Computed properties of HfTi5Sn2O (Cm)

HfTi5Sn2O was modelled from Ti6Sn2O (P-3m1; itself a constructed crystal) by replacing 16.7% of the Ti by Cr in an ordered pattern, then replacing Cr by Hf.

r2SCAN: meta-GGA DFT (our DFT code), gave the structure
HSE06: hybrid DFT (our DFT code), at the r2SCAN geometry
PBEsol: plane-wave DFT (our DFT code), relaxed for itself
SevenNet-0: machine-learned potential, relaxed for itself

Computing times, on virtual CPUs of a shared Intel Xeon server
Method | k-points | One run
r2SCAN (our DFT code) | 6×6×7 | 3.6 min on 1 CPU
r2SCAN (VASP) | 6×6×7 | not given
PBEsol (our DFT code) | 6×6×7 | 1.9 min on 1 CPU
LAK (VASP) | 6×6×7 | not given
HSE06 (our DFT code) | 6×6×7 | 3.2 min on 6 CPUs
HSE06 (VASP) | 3×3×4 | not given
SevenNet-0 | n/a | under 1 s on 1 CPU
PBEsol+DMFT (w2dynamics) | 8×6×6 | not given
One run is the wall time to compute the 9-atom cell from scratch, at fixed geometry with those k-points, plus any analysis of its bands, orbitals and charges, which differs between methods. DMFT's k-points and times are for primitive cells, which can have fewer atoms, and one run covers its bands and all the iterations of its loop.

HSE06 tends to make a metal's bands too wide and its moments too large, so a GGA is often nearer to measurement. The density of states is a broadened average over interpolated bands, and can be 20% or more from the value at the Fermi level itself.

Formation energy (eV/atom): r2SCAN gives −0.915, PBEsol gives −0.923
Volume per atom (Å³): r2SCAN gives 16.62, PBEsol gives 16.22, SevenNet-0 gives 16.72
Bulk modulus (GPa): SevenNet-0 gives 121
Density of states at E_F (states/eV per atom): r2SCAN gives 0.82, HSE06 gives 0.56, PBEsol gives 0.94

It has no band gap in r2SCAN, and the states at the Fermi level are mainly Ti d. It has none in HSE06 either. Dynamical mean-field theory (PBEsol+DMFT in w2dynamics; U = 4.6 eV and J = 0.57 eV on Ti d; a static U of 8 eV on O p) describes the paramagnet at 600 K. Such results depend on U and J, and some true Mott insulators stay metals. The paramagnet is a Fermi liquid. It has a mass enhancement of 1.3 and no large unscreened d moment.

At 0 K, SevenNet-0 finds no imaginary vibration in a supercell of 72 atoms.

The crystal is monoclinic (Cm). Its primitive cell in POSCAR format:
HfTi5Sn2O
1.0
6.0312 -0.0749 -0.0032
-3.0805 5.1857 0.0032
-0.0044 0.0025 4.8177
O Hf Ti Sn
1 1 5 2
Direct
0.9948 0.0052 0.9962
0.1711 0.8289 0.2541
0.8304 0.1696 0.7415
0.1717 0.324 0.268
0.8287 0.6765 0.7363
0.676 0.8283 0.268
0.3235 0.1713 0.7363
0.3353 0.6647 0.7562
0.6686 0.3314 0.2434